Relaxed structures: P6/mmm HfB2(0001) on P-3m1 Ge2As2Te5(0001)

7 cells of HfB2(0001) on 4 of Ge2As2Te5(0001), with [1-540] along [11-20]; the film is strained by −0.8% and −0.8% in the plane and +0.6% along its normal. The learned potential PET-MAD placed the film on the substrate, for up to three pairs of terminations. DFT then relaxed up to 6 Å on each side of the interface, with the rest of the substrate held and the rest of the film rigid, and the same atoms of each slab alone.

The interface (16 As, 56 B, 16 Ge, 28 Hf and 40 Te atoms), relaxed in r2SCAN+rVV10:
156
Lattice="8.222 0 0 -4.111 7.1205 0 0 0 60.48" pbc="T T F"
Te 2.057 1.187 7.667
Te 6.168 1.187 7.667
Te 0.001 4.747 7.667
Te 4.112 4.747 7.667
As 0.001 0.002 9.232
As 4.112 0.002 9.232
As -2.055 3.562 9.232
As 2.056 3.562 9.232
Te 0.004 2.375 11.057
Te 4.115 2.375 11.057
Te -2.051 5.935 11.057
Te 2.06 5.935 11.057
Ge 2.055 1.187 12.755
Ge 6.166 1.187 12.755
Ge 0 4.747 12.755
Ge 4.111 4.747 12.755
Te 0 0 14.529
Te 4.111 0 14.529
Te -2.055 3.56 14.529
Te 2.055 3.56 14.529
Ge 0 2.373 16.303
Ge 4.111 2.373 16.303
Ge -2.055 5.934 16.303
Ge 2.055 5.934 16.303
Te 2.055 1.187 18.004
Te 6.166 1.187 18.004
Te 0 4.747 18.004
Te 4.111 4.747 18.004
As 0 0 19.87
As 4.111 0 19.87
As -2.055 3.56 19.87
As 2.055 3.56 19.87
Te 0 2.373 21.404
Te 4.111 2.373 21.404
Te -2.055 5.934 21.404
Te 2.055 5.934 21.404
Te 2.055 1.187 24.539
Te 6.166 1.187 24.539
Te 0 4.747 24.539
Te 4.111 4.747 24.539
As 0 0 26.073
As 4.111 0 26.073
As -2.055 3.56 26.073
As 2.055 3.56 26.073
Te 0 2.373 27.939
Te 4.111 2.373 27.939
Te -2.055 5.934 27.939
Te 2.055 5.934 27.939
Ge 2.055 1.187 29.641
Ge 6.166 1.187 29.641
Ge 0 4.747 29.641
Ge 4.111 4.747 29.641
Te 0 0 31.414
Te 4.111 0 31.414
Te -2.055 3.56 31.414
Te 2.055 3.56 31.414
Ge 0 2.373 33.188
Ge 4.111 2.373 33.188
Ge -2.055 5.934 33.188
Ge 2.055 5.934 33.188
Te 2.05 1.186 34.821
Te 6.078 1.118 35.038
Te 0.075 4.653 35.01
Te 4.191 4.814 34.961
As 2.005 3.571 36.482
As 4.129 7.003 36.514
As 4.253 0.056 36.652
As -1.993 3.554 37.136
Te 4.496 2.022 38.663
Te 0.192 2.852 38.673
Te -2.489 5.806 38.668
Te 2.127 5.928 38.69
Hf -1.989 3.583 40.933
Hf 5.64 0.522 40.986
Hf 0.951 4.584 40.985
Hf 3.894 5.611 40.987
Hf -1.378 6.658 41.047
Hf 0.373 1.512 41.055
Hf 3.259 2.571 41.051
B 7.404 0.174 42.711
B 3.892 0.876 42.729
B 2.123 1.206 42.734
B 6.815 1.884 42.696
B 5.06 2.229 42.697
B 1.52 2.901 42.73
B -0.238 3.236 42.698
B 4.474 3.917 42.7
B 2.7 4.263 42.714
B -0.815 4.93 42.697
B -2.569 5.266 42.695
B 2.121 5.95 42.705
B 0.369 6.292 42.708
B -3.157 6.954 42.725
Hf 5.646 0.526 44.455
Hf 0.353 1.544 44.464
Hf 3.298 2.563 44.463
Hf -1.99 3.577 44.455
Hf 0.943 4.595 44.457
Hf 3.882 5.612 44.459
Hf -1.402 6.623 44.464
B 7.405 0.186 46.198
B 3.881 0.865 46.198
B 2.12 1.204 46.198
B 6.818 1.882 46.198
B 5.056 2.221 46.198
B 1.532 2.899 46.198
B -0.23 3.238 46.198
B 4.469 3.916 46.198
B 2.707 4.255 46.198
B -0.817 4.934 46.198
B -2.579 5.273 46.198
B 2.12 5.951 46.198
B 0.358 6.29 46.198
B -3.166 6.968 46.198
Hf 5.643 0.526 47.946
Hf 0.358 1.543 47.946
Hf 3.294 2.56 47.946
Hf -1.991 3.577 47.946
Hf 0.945 4.594 47.946
Hf 3.881 5.612 47.946
Hf -1.404 6.629 47.946
B 7.405 0.184 49.672
B 3.882 0.863 49.673
B 2.12 1.202 49.672
B 6.818 1.88 49.673
B 5.056 2.219 49.672
B 1.533 2.897 49.673
B -0.229 3.236 49.672
B 4.469 3.914 49.673
B 2.707 4.253 49.672
B -0.816 4.932 49.673
B -2.579 5.271 49.672
B 2.12 5.949 49.673
B 0.358 6.288 49.672
B -3.166 6.966 49.673
Hf 5.642 0.524 51.423
Hf 0.357 1.541 51.423
Hf 3.293 2.558 51.423
Hf -1.992 3.575 51.423
Hf 0.944 4.593 51.423
Hf 3.881 5.61 51.423
Hf -1.405 6.627 51.423
B 7.408 0.185 53.043
B 3.883 0.861 53.042
B 2.122 1.202 53.043
B 6.819 1.878 53.042
B 5.059 2.22 53.043
B 1.534 2.896 53.042
B -0.227 3.237 53.043
B 4.47 3.913 53.042
B 2.71 4.254 53.043
B -0.815 4.93 53.042
B -2.576 5.271 53.043
B 2.121 5.947 53.042
B 0.361 6.288 53.043
B -3.165 6.964 53.042

The strained slab of P6/mmm HfB2(0001) alone (56 B and 28 Hf atoms), relaxed in r2SCAN+rVV10:
84
Lattice="8.222 0 0 -4.111 7.1205 0 0 0 25.6" pbc="T T F"
Hf 5.585 0.51 6.786
Hf 0.299 1.528 6.786
Hf 3.236 2.545 6.786
Hf -2.05 3.562 6.786
Hf 0.887 4.579 6.786
Hf 3.823 5.596 6.786
Hf -1.462 6.614 6.786
B 7.345 0.173 8.474
B 3.825 0.848 8.474
B 2.059 1.19 8.474
B 6.762 1.865 8.474
B 4.995 2.207 8.474
B 1.476 2.882 8.474
B -0.29 3.224 8.474
B 4.413 3.9 8.474
B 2.646 4.242 8.474
B -0.873 4.917 8.474
B -2.639 5.259 8.474
B 2.064 5.934 8.474
B 0.297 6.276 8.474
B -3.222 6.951 8.474
Hf 5.585 0.51 10.22
Hf 0.299 1.528 10.22
Hf 3.236 2.545 10.22
Hf -2.05 3.562 10.22
Hf 0.887 4.579 10.22
Hf 3.823 5.596 10.22
Hf -1.462 6.614 10.22
B 7.347 0.171 11.961
B 3.823 0.849 11.961
B 2.061 1.189 11.961
B 6.76 1.867 11.961
B 4.998 2.206 11.961
B 1.474 2.884 11.961
B -0.288 3.223 11.961
B 4.41 3.901 11.961
B 2.649 4.24 11.961
B -0.875 4.918 11.961
B -2.637 5.257 11.961
B 2.061 5.936 11.961
B 0.299 6.275 11.961
B -3.224 6.953 11.961
Hf 5.585 0.51 13.71
Hf 0.299 1.528 13.71
Hf 3.236 2.545 13.71
Hf -2.05 3.562 13.71
Hf 0.887 4.579 13.71
Hf 3.823 5.596 13.71
Hf -1.462 6.614 13.71
B 7.347 0.169 15.436
B 3.824 0.848 15.436
B 2.061 1.187 15.436
B 6.76 1.865 15.436
B 4.998 2.204 15.436
B 1.474 2.882 15.436
B -0.288 3.221 15.436
B 4.411 3.899 15.436
B 2.649 4.238 15.436
B -0.875 4.917 15.436
B -2.637 5.255 15.436
B 2.062 5.934 15.436
B 0.3 6.273 15.436
B -3.224 6.951 15.436
Hf 5.584 0.509 17.187
Hf 0.299 1.526 17.187
Hf 3.235 2.543 17.187
Hf -2.05 3.56 17.187
Hf 0.886 4.578 17.187
Hf 3.822 5.595 17.187
Hf -1.463 6.612 17.187
B 7.35 0.17 18.807
B 3.825 0.846 18.806
B 2.064 1.187 18.807
B 6.761 1.863 18.806
B 5.001 2.204 18.807
B 1.476 2.88 18.806
B -0.285 3.222 18.807
B 4.412 3.898 18.806
B 2.652 4.239 18.807
B -0.874 4.915 18.806
B -2.634 5.256 18.807
B 2.063 5.932 18.806
B 0.302 6.273 18.807
B -3.223 6.949 18.806
